Relaxed structures: amorphous Ge40Si21Se39

A learned potential made each cell by melting and quenching, and DFT then relaxed it at 0 K.

A cell of the glass, with its volume free (40 Ge, 39 Se and 21 Si atoms), relaxed in r2SCAN+rVV10:
100
Lattice="13.7519 0 0 0 13.7519 0 0 0 13.7519" pbc="T T T"
Ge 7.996 7.266 0.052
Si 9.204 10.817 0.685
Se 11.272 11.701 1.183
Si 2.712 7.838 1.422
Si 1.972 3.859 1.452
Se 6.326 4.429 1.47
Se 8.134 1.358 1.577
Se 13.496 3.558 1.716
Se 12.476 8.048 1.745
Se 3.304 1.997 1.8
Se 10.058 4.823 1.837
Si 0.763 9.121 1.77
Ge 5.664 11.366 2.224
Se 1.054 13.056 2.299
Si 8.273 3.525 2.369
Ge 2.931 5.755 2.522
Ge 8.122 7.904 2.546
Si 7.887 10.283 2.549
Ge 4.437 9.208 2.591
Si 5.149 5.32 3.208
Ge 1.027 10.891 3.447
Si 11.03 12.126 3.399
Si 2.257 0.836 3.47
Ge 5.96 7.533 3.649
Se 11.126 0.635 3.718
Si 8.877 0.984 3.716
Si 11.782 7.379 3.836
Ge 9.581 6.294 3.88
Ge 12.6 3.352 4.03
Si 9.028 11.319 4.33
Ge 3.141 10.153 4.511
Se 8.403 3.035 4.617
Ge 1.883 6.211 4.619
Se 4.028 0.124 4.689
Se 4.766 3.506 4.708
Ge 13.271 5.713 4.675
Si 12.765 11.195 4.676
Se 1.027 2.211 5.024
Se 7.879 13.185 5.093
Ge 11.954 9.084 5.524
Ge 2.522 4.079 5.643
Ge 2.286 8.309 5.846
Ge 6.04 7.379 6.11
Ge 3.157 12.1 6.093
Se 13.075 12.933 6.103
Si 9.775 9.976 6.183
Se 7.309 5.45 6.68
Se 13.153 5.082 7.007
Ge 0.181 8.731 7.022
Se 10.696 1.924 7.122
Ge 5.534 3.981 7.074
Se 7.783 8.944 7.051
Ge 3.965 7.744 7.552
Ge 1.294 12.861 7.624
Se 5.267 12.622 7.723
Se 6.711 2.159 7.967
Ge 3.241 4.037 7.98
Ge 10.375 13.466 8.204
Ge 10.117 10.966 8.382
Se 10.286 6.454 8.496
Ge 0.21 6.823 8.501
Ge 0.708 10.612 8.474
Se 2.898 1.748 8.608
Si 5.012 0.926 8.909
Ge 2.63 6.194 9.014
Si 11.481 2.219 9.216
Se 12.628 0.233 9.409
Ge 8.643 8.099 9.355
Ge 4.476 9.283 9.392
Ge 6.125 11.06 9.485
Ge 12.252 10.364 9.559
Se 8.659 0.2 9.845
Se 12.684 3.971 9.938
Se 7.028 6.494 10.079
Ge 2.276 10.002 10.252
Si 10.772 5.263 10.393
Ge 12.829 8.011 10.475
Ge 8.586 10.55 10.471
Si 9.866 1.885 10.821
Si 5.429 7.793 11.009
Se 5.492 0.73 11.145
Se 2.599 12.211 11.102
Se 9.022 3.972 11.23
Ge 3.638 6.259 11.282
Ge 4.951 12.151 11.379
Se 11.925 11.441 11.733
Si 12.437 13.681 11.738
Se 3.803 3.969 11.919
Ge 0.98 8.721 11.938
Se 11.558 6.612 12.011
Se 0.541 0.957 12.507
Se 10.692 1.022 12.763
Ge 13.169 3.229 12.768
Si 1.727 4.392 12.951
Ge 2.061 6.856 13.029
Se 5.843 8.734 13.081
Se 9.666 9.015 13.122
Se 8.082 12.304 13.059
Ge 5.955 11.28 13.509
Se 0.871 10.407 13.649

A cell of the glass, with its volume free (40 Ge, 39 Se and 21 Si atoms), relaxed in r2SCAN+rVV10:
100
Lattice="13.6631 0 0 0 13.6631 0 0 0 13.6631" pbc="T T T"
Se 5.415 12.809 0.112
Se 9.068 13.337 0.316
Ge 6.96 1.13 0.471
Si 11.848 2.715 0.536
Ge 5.518 4.217 0.479
Se 5.257 8.195 0.545
Ge 2.9 7.1 0.852
Si 12.811 12.818 0.999
Se 12.252 6.36 1.108
Si 10.988 0.644 1.155
Se 11.855 10.71 1.203
Ge 3.399 4.835 1.531
Ge 1.67 3.159 1.867
Se 1.458 8.534 2.011
Se 7.291 10.811 1.972
Ge 2.761 0.957 2.176
Si 11.666 4.368 2.179
Ge 8.605 7.391 2.166
Si 6.656 8.716 2.441
Si 0.652 13.471 2.684
Ge 6.134 3.793 2.866
Ge 6.773 1.272 3.009
Si 10.722 0.715 3.43
Ge 13.555 3.678 3.446
Ge 7.911 5.448 3.443
Se 10.328 8.351 3.585
Se 0.795 11.438 3.683
Si 9.88 4.181 3.79
Se 4.087 4.713 3.818
Si 4.494 0.512 3.869
Ge 12.983 1.354 3.973
Ge 7.738 12.133 4.019
Se 4.471 11.87 4.142
Se 10.377 12.192 4.104
Ge 8.886 1.984 4.213
Se 5.573 8.266 4.4
Si 7.289 6.937 5.239
Si 2.431 11.701 5.258
Si 13.379 4.536 5.645
Ge 9.156 8.425 5.695
Se 0.651 6.588 5.77
Se 3.79 1.434 5.853
Ge 10.985 4.548 5.917
Si 13.592 1.131 6.248
Se 2.545 9.589 6.169
Ge 8.397 10.847 6.173
Ge 9.739 12.998 6.428
Si 2.019 0.047 6.471
Ge 8.102 1.39 6.503
Se 12.949 11.386 6.718
Se 6.654 5.623 6.972
Ge 10.65 6.829 6.982
Ge 10.244 2.511 7.156
Se 0.601 3.156 7.222
Ge 13.001 7.533 7.546
Ge 11.699 0.463 7.594
Ge 0.582 9.684 7.612
Se 6.472 10.827 7.572
Se 4.758 3.229 8.622
Se 3.394 6.636 8.745
Ge 5.815 7.24 8.663
Se 1.758 0.262 8.757
Ge 3.762 10.162 9.028
Ge 12.805 12.342 9.113
Ge 9.783 3.809 9.181
Se 9.638 6.411 9.252
Se 10.694 10.509 9.285
Ge 7.266 9.369 9.356
Se 13.414 6.497 9.715
Se 5.461 13.474 9.828
Se 8.902 0.274 9.925
Se 1.339 9.86 9.869
Ge 3.183 12.423 9.948
Si 4.129 4.927 9.995
Se 11.745 3.413 10.442
Ge 5.742 2.103 10.469
Ge 8.18 2.463 10.541
Se 6.255 5.696 10.71
Si 11.456 7.074 10.689
Se 5.393 9.919 11.032
Si 10.994 9.319 11.156
Se 12.145 0.359 11.405
Se 2.743 4.131 11.603
Ge 6.654 12.083 11.588
Ge 10.091 12.589 11.644
Si 2.196 12.674 12.157
Se 2.159 7.398 12.3
Si 10.784 3.748 12.449
Ge 4.498 2.685 12.5
Se 9.023 9.337 12.467
Si 13.536 12.599 12.479
Ge 12.692 10.324 12.625
Se 8.574 3.286 12.763
Ge 10.881 6.058 12.82
Ge 6.553 6.291 13.181
Si 8.88 7.254 13.448
Ge 1.129 9.274 13.376
Ge 3.475 0.62 13.47
Se 0.392 2.471 13.57
Se 2.775 10.995 13.594

A cell of the glass, with its volume free (40 Ge, 39 Se and 21 Si atoms), relaxed in r2SCAN+rVV10:
100
Lattice="13.5947 0 0 0 13.5947 0 0 0 13.5947" pbc="T T T"
Ge 12.136 0.818 0.081
Ge 5.852 10.26 0.073
Si 8.581 12.736 0.364
Se 9.767 1.027 0.609
Se 12.633 12.047 0.551
Si 2.381 8.859 1.018
Ge 4.109 1.113 1.064
Ge 8.846 4.144 1.06
Se 11.265 4.075 1.252
Si 11.278 7.948 1.276
Ge 8.905 8.252 1.514
Ge 7.579 6.19 1.654
Ge 2.83 11.062 1.657
Se 4.666 4.169 2.234
Si 5.118 11.064 2.22
Ge 1.197 5.838 2.264
Ge 12.282 6.001 2.252
Si 11.436 11.639 2.413
Se 1.878 1.363 2.5
Si 9.035 11.76 2.485
Se 12.324 9.485 2.672
Se 7.863 2.697 2.83
Se 5.433 13.33 2.827
Ge 2.475 3.725 3.218
Ge 2.45 7.899 3.191
Si 8.36 9.662 3.321
Si 6.032 5.654 3.431
Se 1.476 11.624 3.513
Se 11.548 1.437 3.785
Ge 6.019 9.692 3.924
Ge 4.748 7.56 4.066
Si 9.302 1.555 4.167
Se 8.427 13.033 4.332
Ge 11.923 12.732 4.538
Se 12.044 6.281 4.574
Ge 1.143 9.346 4.738
Si 2.385 0.725 4.755
Ge 12.056 8.728 5.141
Si 4.593 13.207 5.126
Ge 9.737 4.714 5.208
Se 9.366 9.056 5.214
Se 6.976 4.879 5.36
Se 2.712 2.958 5.456
Ge 0.332 13.489 5.812
Se 5.74 1.399 6.023
Ge 5.719 11.038 5.962
Se 1.937 6.374 6.109
Se 9.031 2.278 6.393
Se 12.835 3.702 6.47
Ge 4.27 7.203 6.454
Ge 10.371 12.141 6.473
Ge 7.633 7.063 6.664
Ge 1.847 9.749 7.114
Si 12.81 1.522 7.178
Se 9.742 5.996 7.222
Ge 4.247 9.55 7.286
Ge 8.068 11.18 7.255
Ge 10.544 0.751 7.596
Ge 0.46 11.726 7.567
Ge 4.602 5.184 7.894
Se 11.854 10.786 7.872
Si 1.402 7.511 8.04
Si 5.987 0.698 8.217
Se 12.751 7.148 8.424
Ge 13.057 4.786 8.622
Se 4.115 13.031 8.575
Se 8.688 9.242 8.675
Se 6.712 6.047 8.941
Se 2.463 2.482 8.975
Si 0.523 1.302 9.079
Ge 7.635 12.768 9.088
Ge 3.004 6.356 9.547
Ge 4.91 9.514 9.629
Se 5.877 2.391 9.716
Ge 8.233 3.137 9.727
Si 6.89 8.223 9.665
Se 0.904 12.734 9.69
Ge 9.365 0.871 9.805
Se 11.229 3.822 9.831
Ge 1.47 4.381 10.07
Ge 5.521 11.834 10.127
Si 12.692 2.248 10.63
Si 3.454 8.221 11.034
Se 11.487 0.354 11.172
Se 1.385 9.23 11.205
Ge 7.631 7.697 11.815
Se 9.388 6.118 11.868
Se 0.462 3.346 12.088
Ge 8.136 4.008 12.145
Se 5.75 4.476 12.326
Se 9.329 11.247 12.371
Si 5.217 12.211 12.473
Se 12.143 8.294 12.779
Se 6.68 0.28 13.139
Si 0.81 8.064 13.113
Si 8.089 9.517 13.226
Ge 6.073 6.582 13.347
Ge 4.32 8.297 13.299
Se 3.041 12.744 13.31
Se 1.734 5.941 13.441

A cell of the glass, with its volume free (40 Ge, 39 Se and 21 Si atoms), relaxed in r2SCAN+rVV10:
100
Lattice="13.6017 0 0 0 13.6017 0 0 0 13.6017" pbc="T T T"
Se 6.562 6.24 0.243
Si 9.875 10.737 0.289
Ge 13.429 5.029 0.55
Ge 12.183 7.139 1.295
Si 5.861 9.86 1.251
Ge 2.236 12.058 1.322
Ge 13.59 11.03 1.419
Se 9.642 4.276 1.592
Ge 2.441 8.176 1.672
Ge 9.677 0.237 1.945
Si 6.47 7.707 2.023
Si 0.614 1.551 2.105
Se 2.962 2.11 2.142
Ge 3.67 10.214 2.065
Ge 0.17 8.753 2.298
Se 7.765 1.629 2.403
Si 9.332 11.509 2.388
Ge 6.941 11.59 2.558
Ge 5.739 0.249 2.757
Se 0.037 3.792 2.773
Si 2.233 0.122 3.084
Si 11.331 4.341 3.143
Se 11.807 0.574 3.158
Se 6.105 4.412 3.16
Se 8.434 7.504 3.197
Si 8.315 5.207 3.307
Si 12.517 11.977 3.352
Se 11.595 6.532 3.603
Se 2.95 6.598 3.591
Si 5.32 6.511 3.706
Se 10.726 10.646 3.978
Ge 3.772 10.587 4.49
Se 6.283 10.375 4.649
Ge 0.264 9.022 4.803
Se 10.896 3.109 4.981
Ge 6.673 0.953 5.118
Ge 2.622 8.492 5.269
Ge 0.312 11.517 5.279
Si 9.04 4.385 5.407
Ge 2.579 12.671 5.373
Se 8.782 13.335 5.418
Se 3.694 3.633 5.888
Se 5.811 6.869 5.935
Ge 7.295 3.063 6.35
Si 7.467 11.73 6.301
Se 12.984 5.617 6.639
Ge 12.225 8.171 6.603
Si 5.573 4.7 6.761
Se 9.481 6.091 6.909
Se 12.302 12.334 6.876
Se 8.611 10.085 7.213
Se 6.023 13.173 7.36
Se 0.813 1.912 7.526
Ge 2.472 7.633 7.611
Si 2.378 3.493 7.767
Si 11.123 4.901 8.001
Ge 3.642 12.344 7.955
Ge 1.274 5.538 8.118
Se 0.516 9.074 8.121
Se 10.687 2.683 8.227
Se 4.962 10.215 8.2
Ge 8.24 2.532 8.606
Si 5.68 4.999 9.123
Ge 12.732 11.569 9.2
Si 3.917 8.545 9.307
Ge 0.965 0.3 9.487
Se 4.296 1.2 9.646
Ge 3.821 3.553 9.638
Se 10.644 9.915 9.675
Ge 8.019 10.376 9.673
Se 7.804 7.853 9.807
Se 7.766 4.523 9.875
Se 11.981 0.241 10.113
Se 11.488 5.654 10.122
Si 5.661 7.173 10.085
Ge 8.028 0.636 10.322
Ge 0.288 5.95 10.35
Ge 0.282 8.38 10.466
Se 2.216 11.48 11.087
Ge 2.465 9.085 11.23
Si 5.844 1.287 11.388
Ge 11.83 9.07 11.597
Ge 1.694 1.358 11.739
Ge 3.038 3.396 11.913
Se 8.971 2.194 12.113
Si 5.291 7.461 12.412
Ge 1.639 5.349 12.477
Ge 11.984 13.373 12.472
Se 5.683 9.754 12.556
Se 5.321 3.19 12.67
Se 8.498 12.15 12.686
Ge 10.621 7.163 12.832
Ge 2.931 13.042 12.765
Se 5.304 13.15 12.87
Se 12.093 3.395 13.027
Ge 2.971 7.388 12.992
Si 9.799 0.394 13.144
Ge 12.136 11.017 13.075
Ge 13.514 1.469 13.384
Se 8.907 8.746 13.482

A cell of the glass, with its volume free (40 Ge, 39 Se and 21 Si atoms), relaxed in r2SCAN+rVV10:
100
Lattice="13.7155 0 0 0 13.7155 0 0 0 13.7155" pbc="T T T"
Si 6.148 9.016 0.07
Se 2.576 13.033 0.124
Ge 11.432 10.946 0.275
Se 2.616 2.742 0.446
Si 8.172 5.7 0.468
Ge 8.292 8.13 0.654
Se 5.92 5.354 0.988
Ge 13.082 9.286 1.122
Si 4.401 9.379 1.595
Se 7.741 2.165 1.81
Ge 11.504 3.603 1.883
Se 13.456 5.397 1.942
Se 0.916 10.772 2.157
Si 10.587 11.991 2.341
Se 8.332 12.115 2.261
Ge 9.467 5.007 2.353
Se 11.117 0.481 2.595
Ge 12.524 7.537 2.765
Se 3.483 7.676 2.807
Si 8.836 0.545 2.935
Se 8.885 8.746 2.866
Se 4.968 11.178 2.882
Se 4.75 1.547 3.445
Si 10.284 6.991 3.43
Ge 1.898 9.248 3.705
Se 11.622 10.797 4.012
Ge 6.906 2.602 4.136
Ge 7.995 4.991 4.356
Se 1.992 12.994 4.493
Se 0.16 7.946 4.71
Ge 3.375 11.037 4.652
Se 4.173 5.092 4.919
Ge 0.998 4.706 5.044
Se 8.187 0.841 5.092
Si 3.513 0.82 5.184
Se 12.404 3.817 5.425
Si 6.173 5.937 5.609
Ge 9.755 6.296 5.691
Se 6.267 8.228 5.675
Se 8.608 10.528 6.13
Se 2.207 2.401 6.279
Ge 11.061 11.294 6.29
Si 8.391 8.167 6.573
Se 10.727 13.629 6.713
Si 4.021 3.759 6.812
Se 2.62 7.959 6.758
Ge 4.722 11.355 6.78
Se 4.716 0.001 6.953
Si 11.357 5.019 7.074
Se 6.026 2.824 7.255
Ge 1.342 5.925 7.303
Ge 12.428 9.616 7.629
Ge 7.138 5.039 7.685
Ge 7.104 11.374 8
Se 0.536 13.645 8.061
Se 10.001 3.599 8.369
Si 12.051 0.15 8.57
Ge 3.165 4.976 8.649
Ge 12.947 6.065 8.561
Se 2.949 10.994 8.601
Ge 0.376 11.349 8.64
Ge 7.552 0.171 8.827
Se 8.642 7.758 8.788
Si 3.167 8.668 8.836
Ge 5.352 5.977 9.162
Se 10.764 10.293 9.397
Ge 11.707 2.338 9.512
Ge 7.143 9.476 9.596
Ge 13.503 3.988 9.941
Si 5.167 8.226 9.964
Si 11.124 12.402 10.164
Se 1.922 7.539 10.346
Ge 5.48 0.201 10.477
Se 2.933 1.28 10.524
Ge 2.21 3.656 10.488
Ge 11.658 7.201 10.483
Si 8.926 12.969 10.704
Ge 4.831 11.494 10.808
Se 5.878 4.553 11.028
Ge 13.611 8.682 11.133
Ge 0.505 11.076 11.085
Ge 8.191 10.767 11.491
Ge 12.609 5.264 11.841
Ge 11.06 1.887 11.886
Ge 2.736 11.369 12.12
Si 12.415 12.301 12.112
Se 8.935 4.871 12.243
Si 4.711 7.977 12.245
Se 9.122 0.634 12.535
Se 13.041 0.705 12.7
Se 5.775 1.164 12.702
Si 4.771 5.664 12.684
Si 3.504 1.12 12.803
Si 2.665 4.541 12.759
Se 9.842 9.36 12.801
Se 6.398 11.246 13.071
Ge 11.013 3.986 13.157
Ge 0.83 8.185 13.301
Ge 0.683 5.792 13.4
Ge 2.986 9.297 13.373

A cell of the glass, with its volume free (40 Ge, 39 Se and 21 Si atoms), relaxed in r2SCAN+rVV10:
100
Lattice="13.8025 0 0 0 13.8025 0 0 0 13.8025" pbc="T T T"
Se 9.603 7.73 0.164
Se 11.77 10.403 0.17
Se 2.34 6.227 0.26
Se 6.469 10.776 0.368
Se 2.452 2.486 0.537
Ge 0.256 9.4 0.488
Ge 4.138 11.325 0.6
Ge 13.45 0.289 1.063
Se 5.798 2.945 1.073
Se 9.327 4.036 1.186
Si 1.761 4.367 1.584
Si 10.659 9.021 1.682
Se 13.251 4.458 1.814
Si 8.357 0.172 1.895
Se 6.486 6.283 1.939
Ge 4.166 13.319 1.963
Si 6.083 0.992 2.223
Si 12.516 2.25 2.151
Ge 10.023 2.037 2.284
Si 7.317 4.184 2.273
Ge 1.707 13.435 2.289
Se 3.453 9.827 2.448
Ge 1.064 10.981 2.471
Se 12.102 12.649 2.611
Se 12.264 7.773 2.8
Se 7.258 9.314 3.413
Si 9.426 10.152 3.4
Se 2.956 4.779 3.49
Si 8.696 12.404 3.646
Ge 4.385 11.67 3.817
Si 7.321 7.085 3.897
Se 9.436 6.29 4.115
Si 1.563 1.028 4.219
Si 5.584 1.8 4.339
Si 13.163 1.839 4.372
Si 7.302 3.337 4.499
Ge 3.291 2.64 4.563
Ge 9.437 2.26 4.666
Ge 0.316 10.393 4.804
Ge 6.617 11.902 4.779
Si 12.365 8.786 4.857
Ge 12.077 13.59 4.921
Se 10.439 9.903 5.44
Ge 9.683 13.717 5.427
Se 5.924 6.762 5.684
Se 12.997 3.596 5.848
Se 5.877 0.205 5.936
Ge 3.272 11.464 5.926
Se 2.116 9.392 6.009
Ge 1.821 13.37 6.058
Si 13.545 12.239 6.234
Si 10.735 3.484 6.266
Ge 7.265 4.892 6.326
Ge 9.59 5.619 6.433
Se 13.034 7.212 6.368
Se 3.035 3.177 6.918
Se 6.888 10.83 6.952
Si 4.83 11.495 7.716
Ge 9.265 0.009 7.922
Ge 2.584 1.008 7.862
Se 9.574 7.411 7.929
Ge 10.313 2.214 8.26
Se 6.43 3.759 8.395
Ge 11.872 7.446 8.522
Ge 3.904 7.389 8.593
Ge 13.368 12.14 8.656
Ge 4.557 13.596 8.956
Ge 0.425 0.726 9.119
Se 3.83 9.909 9.059
Se 12.465 5.178 9.158
Ge 7.071 -0.001 9.313
Se 6.344 7.457 9.255
Ge 10.99 12.497 9.254
Si 8.523 3.183 9.502
Ge 0.404 10.041 9.792
Ge 12.296 2.243 9.903
Se 9.988 10.489 9.962
Si 6.621 5.467 10.161
Ge 11.949 9.151 10.384
Se 2.102 4.336 10.651
Se 6.999 11.732 10.691
Se 8.779 5.09 10.772
Se 7.637 1.716 10.952
Se 2.916 7.665 11.002
Ge 3.641 13.173 11.231
Se 11.483 0.195 11.301
Ge 1.454 0.479 11.319
Ge 13.583 5.665 11.263
Ge 4.915 9.465 11.335
Si 3.331 5.692 12.044
Se 5.487 4.903 12.093
Ge 0.656 10.795 12.206
Ge 3.101 11.009 12.225
Ge 1.284 2.662 12.26
Se 12.861 3.41 12.366
Ge 13.488 13.109 12.542
Se 5.187 0.405 12.782
Ge 11.898 8.058 12.788
Si 6.801 12.56 12.801
Se 8.818 13.374 13.534
